Relaxed crystal structures

HgBe2Te3 (Cc), relaxed in HSE06:
{"group": "Cc", "cell": {"a": 7.231, "b": 12.61, "c": 7.2, "beta": 108.58}, "sites": [["Hg", "4a", 0, 0.0874, 0], ["Be", "4a", 0.0025, 0.4163, 0.0067], ["Be", "4a", 0.0058, 0.2575, 0.5085], ["Te", "4a", 0.0929, 0.4198, 0.3678], ["Te", "4a", 0.145, 0.2699, 0.8719], ["Te", "4a", 0.1514, 0.1035, 0.408]]}

CdBe2Se3 (Cc), relaxed in HSE06:
{"group": "Cc", "cell": {"a": 6.67, "b": 11.67, "c": 6.603, "beta": 108.13}, "sites": [["Cd", "4a", 0, 0.0877, 0], ["Be", "4a", 0.0007, 0.416, 0.0093], ["Be", "4a", 0.0074, 0.2586, 0.5112], ["Se", "4a", 0.0878, 0.4206, 0.3698], ["Se", "4a", 0.1483, 0.273, 0.8742], ["Se", "4a", 0.1545, 0.1068, 0.4131]]}

CdBe2Te3 (Cc), relaxed in HSE06:
{"group": "Cc", "cell": {"a": 7.242, "b": 12.64, "c": 7.19, "beta": 108.47}, "sites": [["Cd", "4a", 0, 0.0867, 0], ["Be", "4a", 0.001, 0.4162, 0.0067], ["Be", "4a", 0.0049, 0.2579, 0.5081], ["Te", "4a", 0.0929, 0.4201, 0.3686], ["Te", "4a", 0.1437, 0.2694, 0.8723], ["Te", "4a", 0.1501, 0.1038, 0.4069]]}

HgBe2Se3 (Cc), relaxed in HSE06:
{"group": "Cc", "cell": {"a": 6.675, "b": 11.668, "c": 6.618, "beta": 108.16}, "sites": [["Hg", "4a", 0, 0.0878, 0], ["Be", "4a", 0.0032, 0.4158, 0.0114], ["Be", "4a", 0.0098, 0.2585, 0.5141], ["Se", "4a", 0.0877, 0.4205, 0.3708], ["Se", "4a", 0.1515, 0.2738, 0.876], ["Se", "4a", 0.158, 0.1076, 0.4164]]}
